Relaxed point defects in ScN (Fm-3m)

Each is one defect in a periodic cell, named by the atoms that it adds and removes. Nearby atoms may have rearranged, and its site needn't be the most stable one. Unless it was free, the lattice is the bulk crystal's, which may come from another functional.

One N vacancy (N35Sc36), relaxed in r2SCAN:
71
Lattice="0 -4.498 8.9959 8.9959 0 4.498 -13.4939 13.4939 -13.4939" pbc="T T T"
N -11.243 11.253 -11.243
Sc -11.243 11.233 -8.993
N -8.997 11.245 -8.995
Sc -6.746 11.259 -8.988
Sc -8.988 11.243 -6.761
Sc -4.508 11.235 -6.751
N -8.996 8.996 -6.747
Sc -6.751 9.006 -6.737
N -4.495 8.998 -6.746
N -6.747 11.245 -6.747
N -8.994 6.747 -4.499
N -4.496 6.748 -4.501
Sc -2.259 6.743 -4.488
Sc -6.749 6.759 -4.501
N -11.245 9.008 -4.487
Sc -9.003 9.003 -4.492
N -6.746 8.993 -4.5
Sc -4.498 8.996 -4.498
N -2.25 8.999 -4.496
Sc -2.235 4.506 -2.25
N -6.749 6.739 -2.251
Sc -2.245 8.986 -2.259
N -4.51 4.487 -2.249
N -0.001 4.496 -2.249
Sc -6.744 4.584 -2.248
Sc -8.996 6.747 -2.249
N -2.249 6.747 -2.249
Sc -0.008 6.748 -2.235
Sc -4.488 6.757 -2.245
Sc -6.735 8.993 -2.247
N -4.501 8.994 -2.25
Sc 0.007 0.006 0.007
Sc -2.249 2.249 0
N 0.008 2.248 0.01
N -6.747 4.486 -0.011
Sc -4.505 4.492 -0.007
N -2.249 4.499 0.002
Sc 0.007 4.491 0.007
N 2.249 4.488 0.008
Sc 4.492 4.491 0.007
N -4.498 6.747 0
Sc -2.25 6.733 -0.008
Sc 2.246 -0.086 2.248
N 0.012 0.011 2.249
N 4.488 0.008 2.248
N -2.241 2.251 2.247
Sc 4.584 2.25 2.246
Sc -2.261 4.501 2.247
N 0.01 4.49 2.249
Sc -4.495 2.247 2.261
Sc -0.086 2.248 2.252
N 6.739 2.247 2.251
N -0.002 -2.25 4.501
N -2.249 0 4.498
Sc 0.006 0.007 4.49
N 2.248 0.01 4.49
Sc 4.491 0.007 4.491
N 6.747 -0.001 4.496
N 0.011 2.249 4.486
N 4.49 2.249 4.488
Sc 0.007 4.49 4.492
Sc 2.248 2.252 4.584
Sc -0.003 -2.247 6.735
Sc 2.249 0 6.747
N 4.499 0.002 6.747
Sc 6.733 -0.008 6.748
N 2.251 2.247 6.739
N 2.247 -2.247 6.755
Sc 2.25 -2.252 8.91
N 4.487 -2.249 9.008
Sc 6.757 -2.245 8.986
